Relaxed structures: P-62m Pt2Ge(10-11) on P6/mmm LaZn5(11-21)

2 cells of Pt2Ge(10-11) on 2 of LaZn5(11-21), with [1-210] along [1-213]; the film is strained by +4.3% and −2.1% in the plane and −1.4% along its normal. The learned potential PET-MAD placed the film on the substrate, for up to three pairs of terminations. DFT then relaxed up to 6 Å on each side of the interface, with the rest of the substrate held and the rest of the film rigid, and the same atoms of each slab alone.

The interface (24 Ge, 12 La, 48 Pt and 60 Zn atoms), relaxed in r2SCAN+rVV10:
144
Lattice="6.8383 0 0 -0.8376 13.651 0 0 0 38.4" pbc="T T F"
Zn 2.89 3.696 6.877
Zn 2.472 10.522 6.877
La 5.145 1.587 7.548
Zn 0.421 3.9 7.535
Zn 2.548 6.157 7.532
La 4.726 8.412 7.548
Zn 0.002 10.726 7.535
Zn 2.129 12.983 7.532
Zn 1.786 1.58 7.607
Zn 4.939 4.93 7.606
Zn 1.367 8.405 7.607
Zn 4.521 11.756 7.606
Zn 0.221 6.219 8.668
Zn -0.198 13.044 8.668
Zn 0.418 1.73 9.841
Zn 4.717 6.297 9.842
Zn 0 8.556 9.841
Zn 4.298 13.123 9.842
Zn 2.808 0.614 9.854
La 2.544 4.04 9.913
Zn 5.973 3.982 9.852
Zn 2.389 7.439 9.854
Zn 5.555 10.808 9.852
La 2.125 10.865 9.913
Zn 4.915 1.808 10.97
Zn 4.496 8.633 10.97
Zn 2.559 1.881 12.101
Zn 0.209 3.019 12.101
Zn 4.699 4.156 12.101
La 0 6.432 12.101
Zn 3.419 6.432 12.101
Zn 2.14 8.707 12.101
Zn -0.209 9.844 12.101
Zn 4.28 10.982 12.101
La -0.419 13.257 12.101
Zn 3 13.257 12.101
Zn 2.349 4.222 13.237
Zn 1.93 11.048 13.237
La 4.686 2.016 14.296
La 4.274 8.843 14.328
Zn 1.303 2.023 14.363
Zn -0.014 4.287 14.373
Zn 4.474 5.425 14.369
Zn 2.129 6.575 14.38
Zn 0.852 8.849 14.38
Zn -0.42 11.11 14.383
Zn 4.069 12.241 14.351
Zn 1.727 13.39 14.37
Zn -0.589 13.428 15.49
Zn -0.218 6.619 15.557
Zn -0.003 2.102 16.542
Zn 5.514 4.424 16.627
Zn 4.236 6.695 16.626
Zn 1.889 7.872 16.637
Zn 3.95 13.536 16.557
Zn 2.351 1.052 16.655
La 2.104 4.427 16.657
Zn -0.427 8.975 16.67
La 1.711 11.287 16.696
Zn 5.101 11.27 16.671
Zn 4.527 2.197 17.584
Zn 4.042 9.067 17.571
Zn 2.629 13.586 18.735
Zn -0.144 3.318 18.766
Zn 2.915 6.751 18.911
Zn 4.156 4.364 19
Zn 1.862 9.169 18.995
Zn 6.204 10.222 19
Zn 2.446 2.31 19.092
La 6.3 6.764 19.084
La -0.683 13.625 19.088
Zn 3.858 11.165 19.178
Pt 1.454 11.557 19.914
Pt 1.765 4.678 19.958
Pt 4.81 1.675 20.132
Pt 4.341 8.715 20.119
Pt 0.834 2.126 20.999
Pt 5.76 4.102 20.974
Pt 1.707 7.644 20.986
Pt 5.464 11.709 21.169
Ge 3.313 13.043 21.223
Ge 0.501 10.044 21.634
Ge 3.398 3.879 21.709
Ge 0.359 5.726 21.984
Ge 3.751 7.693 22.349
Pt 6.155 8.037 22.3
Pt 3.185 1.466 22.373
Ge 0.668 0.263 22.502
Pt 1.508 12.12 22.726
Pt 4.788 5.595 23.036
Pt 5.928 2.301 23.2
Pt 2.17 9.358 23.315
Pt 4.535 13.107 23.481
Pt 1.817 6.531 23.695
Pt 6.109 10.706 23.941
Pt 2.885 3.834 24.133
Ge 3.653 10.853 24.473
Pt 1.456 1.372 24.631
Ge 0.495 3.744 24.603
Ge 4.087 1.508 24.745
Pt 4.519 8.4 24.68
Ge 0.232 8.355 24.794
Ge 3.829 5.751 25.376
Pt 6.371 5.989 25.361
Ge -0.037 12.543 25.358
Pt 2.422 12.87 25.375
Pt 5.27 3.42 25.894
Pt 1.432 10.245 25.894
Pt 6.089 0.631 26.256
Pt 2.251 7.457 26.256
Pt 1.74 4.61 26.621
Pt 4.74 11.435 26.621
Pt 2.951 2.036 27.059
Pt 5.951 8.861 27.059
Pt 4.602 6.393 27.707
Pt 0.764 13.219 27.707
Ge 0.322 6.366 27.762
Ge 3.323 13.191 27.762
Ge 0.636 1.871 27.909
Ge 3.636 8.697 27.909
Ge 3.928 3.986 28.125
Ge 0.09 10.812 28.125
Pt 6.463 4.038 28.408
Pt 2.625 10.863 28.408
Pt 5.097 1.483 28.84
Pt 1.259 8.309 28.84
Pt 2.324 5.55 29.253
Pt 5.324 12.376 29.253
Pt 2.083 2.818 29.823
Pt 5.084 9.643 29.823
Pt 2.819 0.122 30.143
Pt 5.819 6.947 30.143
Pt 4.673 4.36 30.588
Pt 0.835 11.185 30.588
Ge 0.379 4.461 30.89
Ge 3.379 11.286 30.89
Pt 6.535 2.103 31.11
Ge 3.65 6.625 31.112
Pt 2.698 8.929 31.11
Ge -0.188 13.451 31.112
Ge 4.028 2.025 31.242
Ge 0.19 8.85 31.242
Pt 1.268 6.604 31.555
Pt 4.268 13.429 31.555

The strained slab of P-62m Pt2Ge(10-11) alone (24 Ge and 48 Pt atoms), relaxed in r2SCAN+rVV10:
72
Lattice="6.8383 0 0 -0.8376 13.651 0 0 0 24" pbc="T T F"
Pt 5.823 3.874 6.634
Pt 1.984 10.701 6.633
Ge 3.632 2.894 6.671
Ge -0.206 9.719 6.674
Pt 5.662 1.104 6.869
Pt 1.822 7.93 6.87
Ge 0.463 5.739 7.129
Ge 3.464 12.566 7.123
Pt 1.249 2.706 7.182
Pt 4.247 9.531 7.183
Pt 2.825 5.094 7.422
Pt 5.825 11.921 7.419
Ge 0.848 0.43 8.133
Ge 3.846 7.256 8.137
Pt 3.264 1.036 8.219
Pt 6.261 7.858 8.219
Pt 5.224 5.215 8.899
Pt 1.387 12.044 8.897
Pt 6.02 2.473 9.202
Pt 2.178 9.302 9.201
Pt 1.393 6.239 9.45
Pt 4.387 13.057 9.445
Pt 2.976 3.773 9.924
Pt 5.979 10.6 9.92
Pt 1.448 1.358 10.41
Ge 0.567 3.984 10.412
Pt 4.447 8.189 10.412
Ge 3.569 10.806 10.414
Ge 4.105 1.532 10.59
Ge 0.264 8.36 10.591
Ge 3.793 5.759 11.085
Ge -0.044 12.583 11.086
Pt 6.255 6.098 11.338
Pt 2.419 12.923 11.339
Pt 5.297 3.399 11.748
Pt 1.459 10.225 11.748
Pt 6.116 0.611 12.109
Pt 2.278 7.436 12.109
Pt 1.766 4.589 12.474
Pt 4.767 11.415 12.474
Pt 2.977 2.016 12.913
Pt 5.978 8.841 12.913
Ge 0.349 6.345 13.616
Pt 4.629 6.373 13.561
Pt 0.791 13.198 13.561
Ge 3.35 13.171 13.616
Ge 0.662 1.851 13.762
Ge 3.663 8.677 13.762
Ge 3.955 3.966 13.978
Ge 0.117 10.791 13.978
Pt 6.49 4.017 14.262
Pt 2.652 10.843 14.262
Pt 5.124 1.463 14.694
Pt 1.286 8.288 14.694
Pt 2.35 5.53 15.106
Pt 5.351 12.355 15.106
Pt 2.11 2.797 15.677
Pt 5.11 9.623 15.677
Pt 2.845 0.102 15.996
Pt 5.846 6.927 15.996
Pt 4.699 4.339 16.441
Pt 0.861 11.165 16.441
Ge 0.406 4.44 16.744
Ge 3.406 11.266 16.744
Pt 6.562 2.083 16.964
Ge 3.676 6.605 16.966
Pt 2.724 8.908 16.964
Ge -0.162 13.43 16.966
Ge 4.055 2.004 17.095
Ge 0.217 8.83 17.095
Pt 1.295 6.583 17.409
Pt 4.295 13.409 17.409

The interface (24 Ge, 12 La, 48 Pt and 60 Zn atoms), relaxed in r2SCAN+rVV10:
144
Lattice="6.8383 0 0 -0.8376 13.651 0 0 0 38.4" pbc="T T F"
Zn 3.077 1.483 7.075
Zn 5.119 3.65 7.07
Zn 2.658 8.309 7.075
Zn 4.7 10.476 7.07
Zn 0.629 2.509 7.239
La 0.441 6.009 7.175
Zn 3.943 6.038 7.24
Zn 0.21 9.334 7.239
La 0.022 12.834 7.175
Zn 3.525 12.864 7.24
Zn 2.797 3.796 8.208
Zn 2.378 10.622 8.208
Zn 1.721 1.544 9.418
La 5.131 1.602 9.387
Zn 4.979 5.005 9.419
Zn 1.302 8.37 9.418
La 4.712 8.428 9.387
Zn 4.56 11.831 9.419
Zn 0.475 3.886 9.463
Zn 2.562 6.107 9.461
Zn 0.056 10.712 9.463
Zn 2.143 12.933 9.461
Zn 0.218 6.223 10.561
Zn -0.201 13.048 10.561
Zn 2.782 0.602 11.683
Zn 0.425 1.75 11.667
La 2.597 3.989 11.684
Zn 5.984 4.008 11.683
Zn 4.696 6.288 11.669
Zn 2.364 7.427 11.683
Zn 0.007 8.575 11.667
La 2.178 10.815 11.684
Zn 5.565 10.834 11.683
Zn 4.277 13.114 11.669
Zn 4.908 1.816 12.785
Zn 4.489 8.641 12.785
Zn 2.559 1.881 13.921
Zn 0.209 3.019 13.921
Zn 4.699 4.156 13.921
La 0 6.432 13.921
Zn 3.419 6.432 13.921
Zn 2.14 8.707 13.921
Zn -0.209 9.844 13.921
Zn 4.28 10.982 13.921
La -0.419 13.257 13.921
Zn 3 13.257 13.921
Zn 2.344 4.239 14.994
Zn 1.918 10.989 15.099
La 4.69 2.005 16.131
Zn 1.697 13.309 16.141
Zn 1.223 2.021 16.167
Zn 0.125 4.306 16.214
Zn 4.497 5.408 16.155
La 4.27 8.846 16.157
Zn -0.425 11.114 16.241
Zn 2.152 6.453 16.332
Zn 0.827 8.811 16.265
Zn 4.016 12.244 16.251
Zn -0.249 6.656 17.198
Zn -0.717 13.472 17.169
Zn 2.451 1.171 18.14
Zn 5.429 4.302 18.239
Zn 4.262 6.658 18.377
Zn -0.024 1.97 18.498
Zn 5.029 11.103 18.494
Zn 1.758 7.696 18.643
La 1.613 11.257 18.636
Zn 3.998 13.526 18.652
Zn -0.53 8.707 18.788
La 2.037 4.375 19.184
Zn 3.882 9.117 19.45
Zn 4.304 2.182 19.553
Pt -0.374 6.23 19.798
Pt 1.632 13.627 20.261
Pt 6.27 3.519 20.476
Pt 3.196 6.893 20.592
Pt 6.582 0.676 20.699
Pt 3.847 11.967 20.715
Pt 1.7 9.276 20.779
Pt 5.864 10.016 20.975
Ge 4.626 5.198 21.538
Ge -0.125 12.227 21.484
Pt 3.431 2.992 21.826
Ge 0.081 7.721 21.809
Ge 4.35 0.558 21.875
Ge 1.029 2.515 22.036
Pt 1.319 5.569 21.996
Ge 3.703 9.755 22.256
Pt 4.712 7.523 22.778
Pt 1.973 11.406 22.822
Pt 2.133 0.467 22.964
Pt 6.127 3.949 23.164
Pt 1.934 8.102 23.425
Pt 6.063 1.135 23.507
Pt 3.404 5.246 23.843
Pt -0.587 12.159 23.923
Pt 1.89 2.932 24.483
Ge 0.934 5.281 24.483
Pt 4.983 9.709 24.505
Ge 0.649 9.88 24.543
Ge 3.874 11.938 24.485
Ge 4.419 2.948 24.66
Pt 3.791 0.593 25.184
Ge 4.17 7.181 25.217
Pt -0.139 7.469 25.186
Ge 1.196 0.379 25.281
Pt 5.64 4.912 25.737
Pt 1.802 11.738 25.737
Pt 6.459 2.124 26.099
Pt 2.621 8.95 26.099
Pt 2.109 6.103 26.464
Pt 5.11 12.928 26.464
Pt 3.32 3.529 26.903
Pt -0.518 10.354 26.903
Ge 4.53 1.033 27.606
Pt 1.972 1.06 27.551
Ge 0.692 7.859 27.606
Pt 4.972 7.886 27.551
Ge 1.005 3.364 27.752
Ge 4.006 10.19 27.752
Ge 4.298 5.479 27.968
Ge 0.46 12.304 27.968
Pt -0.005 5.53 28.251
Pt 2.995 12.356 28.251
Pt 5.467 2.976 28.684
Pt 1.629 9.801 28.684
Pt 6.531 0.217 29.096
Pt 2.693 7.043 29.096
Pt 2.453 4.31 29.666
Pt 5.453 11.136 29.666
Pt 3.188 1.615 29.986
Pt 6.189 8.44 29.986
Pt 5.042 5.852 30.431
Pt 1.204 12.678 30.431
Ge 0.749 5.953 30.733
Ge 3.749 12.779 30.733
Ge 1.019 1.292 30.956
Pt 0.067 3.596 30.953
Ge 4.019 8.118 30.956
Pt 3.067 10.421 30.953
Ge 4.398 3.517 31.085
Ge 0.56 10.343 31.085
Pt 5.476 1.271 31.398
Pt 1.638 8.096 31.398

The interface (24 Ge, 12 La, 48 Pt and 60 Zn atoms), relaxed in r2SCAN+rVV10:
144
Lattice="6.8383 0 0 -0.8376 13.651 0 0 0 38.4" pbc="T T F"
Zn 2.89 3.696 6.89
Zn 2.472 10.522 6.89
Zn 0.421 3.9 7.548
Zn 2.548 6.157 7.546
Zn 0.002 10.726 7.548
Zn 2.129 12.983 7.546
Zn 1.786 1.58 7.62
La 5.145 1.587 7.562
Zn 4.939 4.93 7.619
Zn 1.367 8.405 7.62
La 4.726 8.412 7.562
Zn 4.521 11.756 7.619
Zn 0.221 6.219 8.681
Zn -0.198 13.044 8.681
Zn 2.808 0.614 9.867
Zn 0.418 1.73 9.854
La 2.544 4.04 9.927
Zn 5.973 3.982 9.866
Zn 4.717 6.297 9.855
Zn 2.389 7.439 9.867
Zn 0 8.556 9.854
Zn 5.555 10.808 9.866
La 2.125 10.865 9.927
Zn 4.298 13.123 9.855
Zn 4.915 1.808 10.983
Zn 4.496 8.633 10.983
Zn 2.559 1.881 12.115
Zn 0.209 3.019 12.115
Zn 4.699 4.156 12.115
La 0 6.432 12.115
Zn 3.419 6.432 12.115
Zn 2.14 8.707 12.115
Zn -0.209 9.844 12.115
Zn 4.28 10.982 12.115
La -0.419 13.257 12.115
Zn 3 13.257 12.115
Zn 2.349 4.222 13.25
Zn 1.93 11.048 13.25
La 4.686 2.031 14.331
Zn 1.261 2.028 14.357
Zn -0.009 4.29 14.394
Zn 4.481 5.421 14.383
Zn 2.132 6.568 14.374
Zn 0.858 8.834 14.381
La 4.266 8.843 14.352
Zn -0.441 11.117 14.373
Zn 4.052 12.251 14.368
Zn 1.711 13.398 14.387
Zn -0.188 6.601 15.514
Zn -0.645 13.45 15.543
Zn 2.294 1.086 16.588
Zn -0.03 2.166 16.631
Zn 4.34 6.691 16.608
Zn -0.426 8.907 16.619
Zn 3.782 13.532 16.571
La 2.134 4.447 16.656
Zn 5.55 4.444 16.706
Zn 1.889 7.809 16.698
La 1.652 11.244 16.658
Zn 5.101 11.251 16.652
Zn 4.413 2.229 17.612
Zn 4.057 9.032 17.559
Zn 3.342 0.015 18.821
Zn 3.087 6.783 18.811
Zn -0.629 10.25 18.881
Zn 3.791 11.218 18.902
La 6.68 0.015 18.971
Zn 6.591 3.418 18.951
Zn 1.823 9.131 19.018
Zn 2.253 2.53 19.112
Zn 4.149 4.314 19.099
La 6.409 6.793 19.172
Pt 1.424 11.587 19.807
Pt 4.328 8.83 20.118
Pt 4.686 1.885 20.203
Pt 1.988 0.712 20.862
Pt 2.044 7.362 21.052
Pt 5.81 4.657 21.17
Pt 0.064 9.33 21.247
Ge 3.49 5.449 21.322
Pt 4.192 11.747 21.349
Ge 0.55 2.703 21.433
Ge 2.484 9.921 21.586
Ge -0.22 11.898 21.636
Ge 3.983 0.225 22.172
Pt 6.379 0.544 22.206
Ge -0.004 7.011 22.407
Pt 1.484 4.758 22.499
Pt 4.618 9.22 22.822
Pt 2.442 2.131 23.214
Pt 4.747 6.163 23.343
Pt 1.105 12.888 23.414
Pt 6.296 3.294 23.821
Ge 3.926 3.769 24.045
Pt 2.15 10.242 23.987
Ge -0.29 10.102 24.126
Pt 4.713 0.928 24.522
Ge 3.362 7.901 24.513
Ge 0.451 1.019 24.616
Pt 0.879 7.728 24.577
Ge 0.186 5.219 25.139
Ge 3.219 12.129 25.088
Pt 2.676 5.522 25.178
Pt 5.721 12.282 25.168
Pt 4.566 9.725 25.724
Pt 1.608 2.919 25.798
Pt 2.409 0.072 26.074
Pt 5.409 6.898 26.074
Pt 4.898 4.051 26.439
Pt 1.06 10.876 26.439
Pt 6.223 1.476 26.936
Ge 3.728 1.921 26.853
Pt 2.385 8.302 26.936
Ge -0.109 8.746 26.853
Pt 0.94 5.761 27.468
Pt 3.94 12.587 27.468
Ge 3.509 5.837 27.62
Ge -0.329 12.662 27.62
Ge 0.478 3.362 28.039
Ge 3.479 10.187 28.039
Pt 2.976 3.543 28.615
Pt 5.977 10.368 28.615
Pt 1.424 0.959 28.786
Pt 4.424 7.785 28.786
Pt 5.605 4.939 29.004
Pt 1.767 11.764 29.004
Pt 4.428 1.158 29.063
Pt 0.59 7.984 29.063
Pt 2.369 6.119 29.972
Pt 5.369 12.945 29.972
Pt 0.904 3.8 30.564
Pt 3.905 10.626 30.564
Ge 0.029 6.196 30.773
Ge 3.029 13.021 30.773
Pt 5.208 2.962 30.88
Pt 1.37 9.788 30.88
Ge 0.244 1.334 31.066
Ge 3.244 8.159 31.066
Pt 2.726 1.626 31.152
Pt 5.726 8.452 31.152
Pt 4.576 5.915 31.477
Pt 0.738 12.741 31.477
Ge 3.126 4.018 31.566
Ge 6.126 10.843 31.566

The strained slab of P-62m Pt2Ge(10-11) alone (24 Ge and 48 Pt atoms), relaxed in r2SCAN+rVV10:
72
Lattice="6.8383 0 0 -0.8376 13.651 0 0 0 24" pbc="T T F"
Pt 1.508 0.804 6.642
Pt 4.509 7.63 6.644
Ge 3.645 5.28 7.009
Pt 6.175 5.273 7.01
Ge -0.195 12.105 7.01
Pt 2.336 12.099 7.008
Ge 0.299 2.892 7.123
Ge 3.297 9.717 7.122
Ge 3.891 0.722 7.191
Ge 0.053 7.548 7.196
Pt 4.68 3.002 7.434
Pt 0.841 9.829 7.436
Pt 6.104 0.454 8.109
Pt 2.268 7.281 8.11
Pt 1.655 4.574 8.351
Pt 4.652 11.399 8.353
Pt 2.478 1.936 8.945
Pt 5.477 8.762 8.947
Pt 4.753 5.994 9.258
Pt 0.916 12.82 9.258
Pt 6.294 3.351 9.726
Pt 2.455 10.175 9.729
Ge 3.822 3.671 9.898
Ge -0.016 10.497 9.899
Ge 0.415 1.046 10.341
Ge 3.416 7.871 10.343
Pt 4.661 0.98 10.408
Pt 0.823 7.803 10.409
Ge 0.167 5.406 10.737
Ge 3.167 12.234 10.733
Pt 2.612 5.505 11.031
Pt 5.612 12.331 11.031
Pt 1.571 2.866 11.595
Pt 4.572 9.692 11.596
Pt 2.367 0.028 11.874
Pt 5.367 6.853 11.874
Pt 4.856 4.006 12.24
Pt 1.018 10.832 12.24
Pt 6.181 1.431 12.736
Ge 3.686 1.876 12.653
Pt 2.343 8.257 12.736
Ge -0.151 8.702 12.653
Pt 0.898 5.716 13.268
Pt 3.898 12.542 13.268
Ge 3.467 5.792 13.421
Ge -0.371 12.617 13.421
Ge 0.436 3.317 13.839
Ge 3.437 10.142 13.839
Pt 2.934 3.498 14.415
Pt 5.935 10.323 14.415
Pt 1.382 0.914 14.586
Pt 4.382 7.74 14.586
Pt 5.563 4.894 14.805
Pt 1.725 11.72 14.805
Pt 4.386 1.113 14.863
Pt 0.548 7.939 14.863
Pt 2.327 6.074 15.773
Pt 5.327 12.9 15.773
Pt 0.862 3.756 16.364
Pt 3.863 10.581 16.364
Ge -0.013 6.151 16.574
Ge 2.987 12.976 16.574
Pt 5.166 2.917 16.681
Pt 1.328 9.743 16.681
Ge 0.202 1.289 16.867
Ge 3.202 8.115 16.867
Pt 2.684 1.581 16.952
Pt 5.684 8.407 16.952
Pt 4.534 5.87 17.278
Pt 0.696 12.696 17.278
Ge 3.084 3.973 17.367
Ge 6.084 10.798 17.367
